Relaxed structures from a DFT study of the aqueous cleavage of the B-N bond of B(OH)2-NHSiH3 (a cluster model of SiBN) by HF2⁻; 3 further explicit waters

They can include metastable forms and fragments. Learned potentials proposed many of the starting structures.

The reactants' complex (1 B, 2 F, 13 H, 1 N, 5 O and 1 Si atoms, charge -1, singlet), relaxed in B3LYP-D4 in a continuum of water:
23
pbc="F F F"
O 0.266 -1.783 0.327
B -0.282 -0.847 -0.512
O -1.12 0.168 -0.092
N 0.048 -0.884 -1.913
Si -0.747 0.036 -3.155
F 1.622 0.592 3.014
F 0.226 -1.246 2.94
O 0.947 2.05 0.772
O -2.078 -0.066 2.427
O 2.53 0.945 -1.271
H 0.17 -1.603 1.293
H -1.486 0.069 0.825
H 0.629 -1.667 -2.212
H -2.205 -0.243 -3.225
H -0.123 -0.337 -4.448
H -0.575 1.492 -2.928
H -1.288 -0.561 2.757
H 0.15 1.575 0.467
H 1.208 1.573 1.589
H 1.88 0.3 -1.602
H -2.816 -0.692 2.486
H 0.993 -0.258 2.995
H 2.048 1.386 -0.534

The products' complex (1 B, 2 F, 13 H, 1 N, 5 O and 1 Si atoms, charge -1, singlet), relaxed in B3LYP-D4 in a continuum of water:
23
pbc="F F F"
O -0.997 2.606 0.178
B -0.364 3.044 1.286
O -0.041 2.362 2.409
N 1.056 -0.403 -0.855
Si 1.229 -1.594 -2.109
F -1.678 0.171 0.042
F 0.001 4.363 1.278
O 1.788 -1.273 1.698
O -2.505 -1.116 -2.079
O -0.687 -0.214 2.425
H -1.27 1.636 0.154
H -0.294 1.393 2.425
H 0.089 -0.168 -0.59
H 0.562 -2.838 -1.653
H 2.678 -1.843 -2.306
H 0.646 -1.211 -3.425
H 1.604 -1.016 0.75
H 1.841 -2.241 1.691
H 0.176 -0.661 2.263
H -2.19 -0.609 -1.284
H -2.097 -0.669 -2.834
H 1.573 0.468 -0.996
H -1.12 -0.186 1.532

An intermediate (1 B, 2 F, 13 H, 1 N, 5 O and 1 Si atoms, charge -1, singlet), relaxed in B3LYP-D4 in a continuum of water:
23
pbc="F F F"
O 0.174 -1.385 -0.089
B 0.565 0.008 0.346
O -0.592 0.896 0.483
N 1.588 0.561 -0.629
Si 2.157 2.189 -0.503
F 1.083 -0.156 1.683
F -1.118 -1.679 -2.028
O -1.268 -2.544 1.9
O 0.094 0.512 -3.091
O -2.511 -0.124 2.097
H -0.315 -1.86 0.635
H -0.964 1.129 -0.379
H -0.446 -0.28 -2.881
H 2.563 2.6 0.872
H 3.339 2.344 -1.389
H 1.106 3.141 -0.943
H -0.48 -1.518 -1.075
H -1.896 -3.203 1.566
H -1.809 -1.729 2.063
H 2.33 -0.111 -0.834
H 0.662 0.585 -2.284
H -2.435 0.312 2.959
H -1.827 0.313 1.522

An intermediate (1 B, 2 F, 13 H, 1 N, 5 O and 1 Si atoms, charge -1, singlet), relaxed in B3LYP-D4 in a continuum of water:
23
pbc="F F F"
O -2.371 0.75 0.575
B -1.235 0.45 1.43
O -0.298 1.512 1.631
N -0.498 -0.826 0.746
Si 1.057 -1.313 1.525
F -1.673 -0.009 2.718
F 0.341 -0.176 -1.794
O 0.744 2.224 -0.867
O 2.507 -1.609 -2.061
O -2.272 0.199 -2.164
H 3.141 -1.239 -1.43
H 0.068 1.841 0.78
H 1.691 -1.049 -1.958
H 1.368 -2.68 1.055
H 0.882 -1.292 2.989
H 2.087 -0.357 1.079
H -2.721 1.63 0.776
H 0.646 1.318 -1.269
H 1.699 2.379 -0.823
H -1.16 -1.611 0.714
H -2.423 0.422 -1.219
H -1.3 0.033 -2.176
H -0.281 -0.597 -0.255
